Relaxed structures from a DFT study of the aqueous equilibrium [MoCl(H2O)5]²⁺ ⇌ [MoCl(OH)(H2O)4]⁺ + H⁺

They can include metastable forms and fragments. Learned potentials proposed many of the starting structures.

A dissolved species (1 Cl, 10 H, 1 Mo and 5 O atoms, charge +2, quartet), relaxed in B3LYP-D4 in a continuum of water:
17
pbc="F F F"
Mo -0.07 -0.397 -0.155
Cl -0.3 -2.629 -0.979
O -2.079 0.077 -0.756
O 1.939 -0.796 0.495
O -0.785 -0.972 1.79
O 0.662 0.287 -2.06
O 0.097 1.642 0.578
H -2.411 0.958 -0.505
H 0.054 0.249 -2.82
H 0.3 1.771 1.521
H -1.168 -0.267 2.341
H 2.541 -1.285 -0.094
H 1.071 1.17 -2.081
H 0.673 2.254 0.085
H 2.446 -0.038 0.837
H -2.794 -0.553 -0.559
H -0.174 -1.469 2.363

A dissolved species (1 Cl, 10 H, 1 Mo and 5 O atoms, charge +2, quartet), relaxed in B3LYP-D4 in a continuum of water:
17
pbc="F F F"
Mo 0.37 0.112 -0.175
Cl 2.378 0.68 -1.337
O 1.189 0.801 1.691
O -0.522 -0.598 -1.997
O 1.107 -1.864 0.246
O -0.44 2.072 -0.532
O -1.45 -0.388 0.908
H -1.374 -1.062 -1.918
H -0.591 2.345 -1.454
H 0.452 -2.532 0.517
H -2.269 0.071 0.654
H 0.597 0.75 2.463
H 0.017 -1.113 -2.623
H 1.851 -1.941 0.871
H -1.243 2.317 -0.038
H -1.679 -1.33 1
H 1.608 1.679 1.724

A dissolved species (1 Cl, 10 H, 1 Mo and 5 O atoms, charge +2, quartet), relaxed in B3LYP-D4 in a continuum of water:
17
pbc="F F F"
Mo -0.39 -0.148 0.12
Cl -2.687 -0.414 0.725
O -0.936 1.148 -1.502
O 0.265 -1.516 1.643
O -0.196 1.498 1.494
O -0.465 -1.8 -1.254
O 1.709 0.111 -0.39
H -0.248 1.752 -1.832
H -1.757 1.669 -1.443
H 1.211 -1.488 1.874
H -0.222 -1.568 2.484
H -0.78 2.269 1.38
H 0.701 1.851 1.631
H -0.496 -1.587 -2.204
H 0.194 -2.51 -1.149
H 2.081 1.01 -0.351
H 2.016 -0.278 -1.227

A dissolved species (1 Cl, 10 H, 1 Mo and 5 O atoms, charge +2, quartet), relaxed in B3LYP-D4 in a continuum of water:
17
pbc="F F F"
Mo -0.353 0.091 -0.161
Cl -2.482 0.679 -1.077
O -1.233 -1.133 1.37
O -0.194 -1.621 -1.451
O 0.666 1.25 -1.661
O -0.424 1.74 1.213
O 1.613 -0.361 0.649
H -0.914 2.547 0.978
H -1.249 -0.77 2.274
H 0.507 -2.262 -1.236
H 0.146 1.8 -2.273
H 1.664 -1.042 1.343
H 1.409 1.802 -1.357
H 2.334 -0.551 0.023
H -0.987 -2.141 -1.668
H -0.93 -2.056 1.445
H 0.427 2.03 1.589

A dissolved species with 12 outer waters (1 Cl, 34 H, 1 Mo and 17 O atoms, charge +2, quartet), relaxed in B3LYP-D4 in a continuum of water:
53
pbc="F F F"
Mo -1.079 -1.051 -0.475
Cl -2.399 -3.072 -0.706
O -2.9 0.101 -0.242
O 0.73 -2.164 -0.642
O -1.021 -1.231 1.656
O -1.057 -0.78 -2.62
O 0.036 0.812 -0.387
H -2.7 1.034 0.064
H -1.919 -0.392 -2.945
H 0.669 0.959 0.367
H -1.039 -0.362 2.146
H 1.06 -2.368 -1.566
H -0.326 -0.187 -2.917
H 0.52 0.997 -1.237
H 1.506 -1.781 -0.156
H -3.478 -0.291 0.475
H -0.242 -1.744 2.023
O 1.56 1.209 1.791
H 1.977 2.083 1.841
H 0.761 1.252 2.367
O 1.122 -2.527 2.535
H 1.806 -2.083 1.992
H 1.348 -2.311 3.453
O -4.142 -1.061 1.807
H -4.471 -0.44 2.475
H -3.32 -1.42 2.184
O -3.104 4.903 0.251
H -3.401 5.072 -0.657
H -2.489 5.629 0.444
O -3.522 0.146 -2.999
H -3.562 0.241 -2.023
H -3.633 1.043 -3.348
O -0.976 1.174 2.829
H -1.37 1.338 3.699
H -1.45 1.754 2.184
O 5.189 -1.849 1.612
H 5.168 -2.165 2.529
H 5.877 -1.165 1.605
O 1.867 -2.577 -3
H 2.511 -1.853 -2.824
H 1.329 -2.262 -3.744
O 2.775 -1.015 0.687
H 3.654 -1.28 1.058
H 2.488 -0.195 1.145
O 3.342 -0.467 -2.01
H 4.265 -0.204 -2.145
H 3.228 -0.597 -1.038
O -2.024 2.433 0.646
H -2.381 3.338 0.465
H -1.205 2.326 0.126
O 1.127 0.886 -2.81
H 1.284 1.69 -3.327
H 2.011 0.476 -2.637

A dissolved species with 12 outer waters (1 Cl, 34 H, 1 Mo and 17 O atoms, charge +2, quartet), relaxed in B3LYP-D4 in a continuum of water:
53
pbc="F F F"
Mo -0.775 -0.42 -0.662
Cl -1.054 -2.726 -1.429
O -2.727 0.094 -1.394
O 1.182 -0.856 0.116
O -1.666 -0.873 1.245
O 0.132 0.134 -2.536
O -0.518 1.618 -0.04
H -3.16 0.892 -0.95
H -0.553 0.291 -3.246
H -0.379 1.773 0.942
H -2.257 -0.154 1.601
H 1.575 -1.736 -0.174
H 0.659 0.97 -2.45
H 0.2 2.084 -0.536
H 1.901 -0.186 -0.067
H -3.39 -0.655 -1.353
H -0.971 -0.993 1.943
O 3.25 0.695 -0.561
H 3.662 -0.01 -1.132
H 3.906 0.921 0.116
O -0.308 1.866 2.579
H 0.205 2.604 2.991
H 0.105 1.021 2.86
O -2.928 1.27 2.266
H -2.051 1.636 2.542
H -3.47 1.212 3.068
O 4.088 -1.408 -2.026
H 3.45 -2.077 -1.687
H 3.898 -1.332 -2.974
O 0.528 -0.778 2.812
H 0.9 -1.394 3.46
H 1.03 -0.904 1.978
O 2.262 -3.085 -0.761
H 2.63 -3.685 -0.061
H 1.556 -3.582 -1.205
O 1.469 2.33 -1.722
H 1.765 3.133 -2.174
H 2.27 1.889 -1.342
O -2.006 0.434 -4.094
H -2.165 1.316 -4.465
H -2.505 0.414 -3.25
O -4.265 -2.074 -1.337
H -3.519 -2.699 -1.278
H -4.759 -2.199 -0.511
O 1.112 3.932 3.671
H 1.363 4.587 3.001
H 0.611 4.437 4.331
O -3.887 2.089 -0.152
H -3.523 2.955 -0.389
H -3.579 1.918 0.772
O 3.301 -4.604 1.236
H 3.136 -5.557 1.151
H 4.268 -4.528 1.276

A dissolved species (1 Cl, 9 H, 1 Mo and 5 O atoms, charge +1, quartet), relaxed in B3LYP-D4 in a continuum of water:
16
pbc="F F F"
Mo -0.013 -0.045 -0.232
Cl 0.565 1.089 -2.351
O -1.935 -0.649 -1.043
O 1.927 0.473 0.585
O -0.893 1.791 0.511
O -0.502 -1.001 1.474
O 0.788 -1.928 -0.958
H -2.608 -0.89 -0.383
H -0.322 -0.513 2.293
H -1.015 1.846 1.475
H 1.557 -1.902 -1.552
H 2.314 1.33 0.338
H -2.375 -0.056 -1.676
H 2.013 0.403 1.552
H -0.498 2.637 0.237
H 0.998 -2.583 -0.27

A dissolved species (1 Cl, 9 H, 1 Mo and 5 O atoms, charge +1, quartet), relaxed in B3LYP-D4 in a continuum of water:
16
pbc="F F F"
Mo -0.113 0.21 0
Cl -0.647 2.07 1.541
O 0.404 1.614 -1.576
O 0.288 -1.279 -1.298
O -2.143 0.227 -0.771
O 1.949 0.195 0.667
O -0.695 -1.229 1.51
H 0.839 2.447 -1.325
H 0.928 1.245 -2.308
H 0.794 -2.023 -0.935
H -2.427 -0.591 -1.214
H -2.865 0.475 -0.168
H 2.453 -0.609 0.454
H 2.143 0.399 1.598
H -0.371 -2.138 1.379
H -0.538 -1.014 2.445

A dissolved species (1 Cl, 9 H, 1 Mo and 5 O atoms, charge +1, quartet), relaxed in B3LYP-D4 in a continuum of water:
16
pbc="F F F"
Mo 0.158 -0.178 -0.529
Cl -0.082 -1.781 -2.33
O 1.231 1.116 -1.624
O 1.973 -1.147 0.172
O 0.332 1.188 1.189
O -1.005 -1.563 0.781
O -1.668 0.85 -1.108
H 1.54 1.882 -1.116
H 1.888 -1.729 0.947
H 2.728 -0.561 0.354
H -0.279 1.944 1.202
H 0.278 0.783 2.072
H -1.552 -1.165 1.479
H -1.56 -2.241 0.361
H -2.413 0.818 -0.484
H -1.568 1.782 -1.367

A dissolved species (1 Cl, 9 H, 1 Mo and 5 O atoms, charge +1, quartet), relaxed in B3LYP-D4 in a continuum of water:
16
pbc="F F F"
Mo -0.078 -0.529 -0.228
Cl -1.623 -2.188 -1.087
O 1.558 -1.541 -0.8
O -0.08 0.548 -2.114
O -0.023 -1.494 1.718
O 1.212 1.043 0.613
O -1.843 0.645 0.478
H -0.539 -1.082 2.432
H 2.385 -1.094 -0.562
H -1.742 1.61 0.535
H 1.334 1.838 0.065
H 0.778 0.628 -2.566
H 0.984 1.362 1.503
H -0.479 1.435 -2.125
H 0.86 -1.673 2.085
H -2.703 0.489 0.052

A dissolved species (1 Cl, 9 H, 1 Mo and 5 O atoms, charge +1, quartet), relaxed in B3LYP-D4 in a continuum of water:
16
pbc="F F F"
Mo -0.083 -0.528 -0.214
Cl -1.616 -2.194 -1.079
O 1.563 -1.517 -0.794
O -0.099 0.552 -2.099
O -0.03 -1.507 1.726
O 1.201 1.042 0.642
O -1.851 0.636 0.5
H -0.568 -1.111 2.433
H 2.389 -1.093 -0.512
H -1.759 1.602 0.542
H 1.627 1.642 0.005
H 0.754 0.601 -2.566
H 0.794 1.612 1.316
H -0.46 1.455 -2.093
H 0.853 -1.657 2.108
H -2.715 0.466 0.087

A dissolved species with 12 outer waters (1 Cl, 33 H, 1 Mo and 17 O atoms, charge +1, quartet), relaxed in B3LYP-D4 in a continuum of water:
52
pbc="F F F"
Mo 0.132 -1.089 -0.127
Cl -0.733 -3.362 -0.136
O 2.015 -1.747 -0.632
O -0.499 -0.77 -2.19
O 0.662 -1.209 1.954
O 0.877 0.982 -0.15
O -1.85 -0.312 0.441
H -0.042 -0.819 2.538
H 2.081 -2.714 -0.643
H -2.007 0.656 0.295
H 0.418 1.473 -0.879
H 0.12 -1.027 -2.945
H 0.638 1.472 0.687
H -0.696 0.191 -2.328
H 1.513 -0.751 2.23
H -2.667 -0.782 0.099
O 2.88 0.004 2.739
H 3.457 -0.158 1.941
H 2.716 0.959 2.746
O -0.071 2.242 2.012
H 0.403 2.872 2.574
H -0.466 1.563 2.612
O 4.201 -0.617 0.495
H 3.421 -1.104 0.113
H 4.209 0.212 -0.026
O -2.604 -0.51 5.504
H -3.464 -0.075 5.624
H -2.796 -1.457 5.599
O -0.76 1.93 -2.093
H -1.401 2.265 -1.422
H -0.631 2.634 -2.745
O -1.316 0.103 3.171
H -1.884 -0.098 2.402
H -1.82 -0.125 3.989
O -2.133 2.386 0.194
H -1.469 2.584 0.895
H -2.959 2.815 0.464
O -2.901 -2.008 -2.931
H -2.042 -1.583 -2.708
H -3.258 -1.482 -3.663
O -4.009 -1.545 -0.49
H -3.726 -1.722 -1.423
H -4.763 -0.939 -0.56
O 1.091 -1.348 -4.191
H 0.91 -0.751 -4.933
H 1.959 -1.047 -3.805
O 3.475 1.573 -1.144
H 2.58 1.479 -0.752
H 3.667 2.522 -1.142
O 3.28 -0.758 -2.781
H 3.431 0.161 -2.485
H 2.83 -1.17 -1.991

A dissolved species with 12 outer waters (1 Cl, 33 H, 1 Mo and 17 O atoms, charge +1, quartet), relaxed in B3LYP-D4 in a continuum of water:
52
pbc="F F F"
Mo -0.169 -0.356 0.355
Cl -1.768 -2.134 -0.305
O 1.461 -1.462 -0.241
O -0.249 0.565 -1.587
O -0.021 -1.236 2.301
O 1.155 1.229 0.993
O -1.819 0.916 1.066
H -0.813 -1.165 2.909
H 1.914 -1.012 -0.971
H -1.497 1.828 1.249
H 2.031 1.294 0.525
H 0.653 0.666 -2.023
H 0.725 2.121 0.973
H -0.693 1.452 -1.627
H 0.799 -1.022 2.832
H -2.585 1.046 0.443
O 3.612 -1.181 1.26
H 2.79 -1.415 0.73
H 4.221 -1.929 1.168
O -2.185 -1.124 3.848
H -2.285 -0.254 4.265
H -2.92 -1.179 3.187
O 2.265 -0.775 3.597
H 2.865 -0.904 2.82
H 2.37 0.156 3.847
O 1.361 -3.509 -1.978
H 1.95 -4.215 -1.671
H 1.327 -2.853 -1.229
O 3.551 1.121 -0.224
H 3.818 0.316 0.282
H 4.226 1.793 -0.042
O 2.58 -1.739 -3.726
H 2.188 -2.424 -3.128
H 3.513 -1.986 -3.813
O -3.725 1.458 -0.746
H -4.622 1.723 -0.495
H -3.818 0.702 -1.385
O 2.16 0.762 -2.649
H 2.383 -0.119 -3.038
H 2.768 0.89 -1.888
O -0.507 3.334 0.928
H -0.856 3.441 0.011
H -0.51 4.21 1.342
O -3.709 -0.684 -2.391
H -3.261 -0.482 -3.227
H -3.057 -1.205 -1.877
O -1.577 2.933 -1.542
H -2.47 2.559 -1.344
H -1.674 3.474 -2.339
O -4.053 -1.419 1.845
H -3.417 -1.642 1.133
H -4.423 -0.564 1.575
